Relaxed structures: P63/mmc GaS(0001) on Ibam SiS2(100)

9 cells of GaS(0001) on 2 of SiS2(100), with [2-1-10] along [01-1]; the film is strained by +2.9% and +2.1% in the plane and −1.2% along its normal. The learned potential PET-MAD placed the film on the substrate, for up to three pairs of terminations. DFT then relaxed up to 6 Å on each side of the interface, with the rest of the substrate held and the rest of the film rigid, and the same atoms of each slab alone.

The interface (54 Ga, 110 S and 28 Si atoms), relaxed in r2SCAN+rVV10:
192
Lattice="5.5245 9.4937 0 -5.5245 9.4937 0 0 0 56" pbc="T T F"
S 0.016 1.127 6.885
S -2.745 8.351 6.876
S 2.779 8.351 6.876
S 0.016 10.62 6.885
Si -4.126 9.482 8.043
Si -1.364 9.481 8.044
Si 1.398 9.482 8.043
Si 4.161 9.481 8.044
S 0.018 8.331 9.19
S -2.745 10.623 9.198
S 2.78 10.623 9.198
S 0.018 17.824 9.19
S 0.009 3.622 9.74
S -2.753 5.869 9.747
S 2.771 5.869 9.747
S 0.009 13.116 9.74
Si -1.373 4.742 10.916
Si 1.39 4.743 10.917
Si -1.373 14.235 10.916
Si 1.39 14.236 10.917
S 0.009 5.869 12.086
S -2.753 13.1 12.077
S 2.772 13.1 12.077
S 0.009 15.363 12.086
S 0 1.128 12.545
S -2.762 8.365 12.545
S 2.762 8.365 12.545
S 0 10.622 12.545
Si -4.143 9.494 13.712
Si -1.381 9.494 13.712
Si 1.381 9.494 13.712
Si 4.143 9.494 13.712
S 0 8.365 14.88
S -2.762 10.622 14.88
S 2.762 10.622 14.88
S 0 17.859 14.88
S 0 3.619 15.335
S -2.762 5.875 15.335
S 2.762 5.875 15.335
S 0 13.112 15.335
Si -1.381 4.747 16.502
Si 1.381 4.747 16.502
Si -1.381 14.24 16.502
Si 1.381 14.241 16.502
S 0 5.875 17.67
S -2.762 13.112 17.67
S 2.762 13.112 17.67
S 0 15.369 17.67
S 0 1.128 18.125
S -2.762 8.365 18.125
S 2.762 8.365 18.125
S 0 10.622 18.125
Si -4.143 9.494 19.292
Si -1.381 9.494 19.292
Si 1.381 9.494 19.292
Si 4.143 9.494 19.292
S 0 8.365 20.459
S -2.762 10.622 20.459
S 2.762 10.622 20.459
S 0 17.859 20.459
S -0.022 3.632 20.895
S -2.785 5.899 20.903
S 2.741 5.89 20.904
S -0.022 13.133 20.901
Si -1.404 4.762 22.065
Si 1.358 4.758 22.069
Si -1.404 14.254 22.076
Si 1.359 14.261 22.072
S -0.023 5.875 23.247
S -2.787 13.131 23.249
S 2.74 13.135 23.241
S -0.024 15.37 23.259
S 2.772 8.375 23.749
S -0.078 10.606 23.706
S -0.004 1.211 23.811
S -2.854 8.312 23.825
Si -1.42 9.46 24.908
Si 1.339 9.502 24.855
Si 4.099 9.568 24.924
Si -4.184 9.524 24.978
S -0.003 8.314 26.009
S 2.665 10.722 25.992
S -2.748 10.625 26.103
S -0.082 17.942 26.145
S -0.449 3.345 29.309
S -2.291 6.52 29.305
S 1.393 6.516 29.314
S -4.134 9.681 29.344
S -0.453 9.696 29.333
S 3.239 9.667 29.346
S -2.291 12.847 29.317
S 1.393 12.843 29.313
S -0.45 16 29.325
Ga -2.289 4.404 30.34
Ga 1.389 4.402 30.346
Ga -0.45 7.571 30.343
Ga -0.45 1.239 30.362
Ga -4.133 7.561 30.354
Ga 3.234 7.554 30.362
Ga -2.293 10.74 30.361
Ga 1.396 10.735 30.357
Ga -0.448 13.89 30.353
Ga -0.45 1.24 32.797
Ga -2.291 4.403 32.787
Ga 1.391 4.402 32.789
Ga -4.132 7.565 32.793
Ga -0.45 7.567 32.787
Ga 3.233 7.563 32.797
Ga -2.292 10.733 32.795
Ga 1.392 10.733 32.794
Ga -0.449 13.894 32.793
S -0.45 3.351 33.822
S -2.291 6.516 33.822
S 1.392 6.516 33.822
S -4.133 9.681 33.822
S -0.45 9.681 33.822
S 3.233 9.681 33.822
S -2.291 12.845 33.822
S 1.392 12.845 33.822
S -0.45 16.01 33.822
S -0.446 1.236 36.95
S -2.288 4.4 36.95
S 1.396 4.4 36.95
S -4.129 7.565 36.95
S -0.446 7.565 36.95
S 3.237 7.565 36.95
S -2.287 10.729 36.95
S 1.396 10.729 36.95
S -0.446 13.894 36.95
Ga -0.446 3.35 37.985
Ga -2.287 6.514 37.985
Ga 1.396 6.514 37.985
Ga -4.129 9.679 37.985
Ga -0.445 9.679 37.985
Ga 3.237 9.679 37.985
Ga -2.287 12.844 37.985
Ga 1.396 12.844 37.985
Ga -0.446 16.008 37.985
Ga -0.448 3.352 40.426
Ga -2.29 6.517 40.426
Ga 1.393 6.517 40.426
Ga -4.131 9.682 40.426
Ga -0.448 9.682 40.426
Ga 3.235 9.682 40.426
Ga -2.29 12.846 40.426
Ga 1.393 12.846 40.426
Ga -0.448 16.011 40.426
S -0.448 1.239 41.462
S -2.289 4.403 41.462
S 1.394 4.403 41.462
S -4.131 7.568 41.462
S -0.448 7.568 41.462
S 3.235 7.568 41.462
S -2.289 10.732 41.462
S 1.394 10.732 41.462
S -0.448 13.897 41.462
S -0.446 3.353 44.591
S -2.288 6.518 44.591
S 1.396 6.518 44.591
S -4.129 9.682 44.591
S -0.446 9.682 44.591
S 3.237 9.682 44.591
S -2.288 12.847 44.591
S 1.395 12.847 44.591
S -0.446 16.011 44.591
Ga -0.445 1.238 45.625
Ga -2.287 4.403 45.625
Ga 1.397 4.403 45.625
Ga -4.128 7.567 45.625
Ga -0.445 7.567 45.625
Ga 3.238 7.567 45.625
Ga -2.287 10.732 45.625
Ga 1.397 10.732 45.625
Ga -0.445 13.896 45.625
Ga -0.446 1.239 48.072
Ga -2.288 4.404 48.072
Ga 1.395 4.404 48.072
Ga -4.129 7.568 48.072
Ga -0.446 7.568 48.072
Ga 3.237 7.568 48.072
Ga -2.288 10.733 48.072
Ga 1.395 10.733 48.072
Ga -0.446 13.897 48.072
S -0.446 3.354 49.115
S -2.288 6.518 49.115
S 1.395 6.518 49.115
S -4.129 9.683 49.115
S -0.446 9.683 49.115
S 3.237 9.683 49.115
S -2.288 12.847 49.115
S 1.395 12.847 49.115
S -0.446 16.012 49.115

The strained slab of P63/mmc GaS(0001) alone (54 Ga and 54 S atoms), relaxed in r2SCAN+rVV10:
108
Lattice="5.5245 9.4937 0 -5.5245 9.4937 0 0 0 33.6" pbc="T T F"
S -0.451 3.355 6.912
S -2.293 6.519 6.912
S 1.39 6.519 6.912
S -4.134 9.684 6.912
S -0.451 9.684 6.912
S 3.232 9.684 6.912
S -2.293 12.848 6.912
S 1.39 12.848 6.912
S -0.451 16.013 6.912
Ga -0.451 1.241 7.943
Ga -2.293 4.405 7.943
Ga 1.39 4.405 7.943
Ga -4.134 7.57 7.943
Ga -0.451 7.57 7.943
Ga 3.232 7.57 7.943
Ga -2.293 10.735 7.943
Ga 1.39 10.735 7.943
Ga -0.451 13.899 7.943
Ga -0.45 1.24 10.385
Ga -2.292 4.405 10.385
Ga 1.391 4.405 10.385
Ga -4.133 7.569 10.385
Ga -0.45 7.569 10.385
Ga 3.233 7.569 10.385
Ga -2.292 10.734 10.385
Ga 1.391 10.734 10.385
Ga -0.45 13.899 10.385
S -0.45 3.354 11.416
S -2.292 6.519 11.416
S 1.391 6.519 11.416
S -4.133 9.684 11.416
S -0.45 9.684 11.416
S 3.233 9.684 11.416
S -2.292 12.848 11.416
S 1.391 12.848 11.416
S -0.45 16.013 11.416
S -0.446 1.239 14.544
S -2.288 4.403 14.544
S 1.395 4.403 14.544
S -4.129 7.568 14.544
S -0.446 7.568 14.544
S 3.237 7.568 14.544
S -2.288 10.732 14.544
S 1.395 10.732 14.544
S -0.446 13.897 14.544
Ga -0.446 3.353 15.579
Ga -2.287 6.518 15.579
Ga 1.396 6.517 15.579
Ga -4.129 9.682 15.579
Ga -0.446 9.682 15.579
Ga 3.237 9.682 15.579
Ga -2.287 12.847 15.579
Ga 1.396 12.847 15.579
Ga -0.446 16.011 15.579
Ga -0.449 3.355 18.02
Ga -2.29 6.52 18.02
Ga 1.393 6.52 18.02
Ga -4.132 9.685 18.02
Ga -0.449 9.685 18.02
Ga 3.234 9.685 18.02
Ga -2.29 12.849 18.02
Ga 1.393 12.849 18.02
Ga -0.449 16.014 18.02
S -0.448 1.242 19.056
S -2.29 4.406 19.056
S 1.393 4.406 19.056
S -4.131 7.571 19.056
S -0.448 7.571 19.056
S 3.235 7.571 19.056
S -2.29 10.735 19.056
S 1.393 10.735 19.056
S -0.448 13.9 19.056
S -0.446 3.356 22.185
S -2.288 6.521 22.185
S 1.395 6.521 22.185
S -4.129 9.685 22.185
S -0.446 9.685 22.185
S 3.237 9.685 22.185
S -2.288 12.85 22.185
S 1.395 12.85 22.185
S -0.446 16.014 22.185
Ga -0.445 1.241 23.219
Ga -2.287 4.406 23.219
Ga 1.396 4.406 23.219
Ga -4.128 7.57 23.219
Ga -0.445 7.57 23.219
Ga 3.238 7.57 23.219
Ga -2.287 10.735 23.219
Ga 1.396 10.735 23.219
Ga -0.445 13.899 23.219
Ga -0.446 1.242 25.666
Ga -2.288 4.407 25.666
Ga 1.395 4.407 25.666
Ga -4.129 7.571 25.666
Ga -0.446 7.571 25.666
Ga 3.237 7.571 25.666
Ga -2.288 10.736 25.666
Ga 1.395 10.736 25.666
Ga -0.446 13.9 25.666
S -0.447 3.357 26.709
S -2.288 6.521 26.709
S 1.395 6.521 26.709
S -4.13 9.686 26.709
S -0.447 9.686 26.709
S 3.237 9.686 26.709
S -2.288 12.85 26.709
S 1.395 12.85 26.709
S -0.447 16.015 26.709
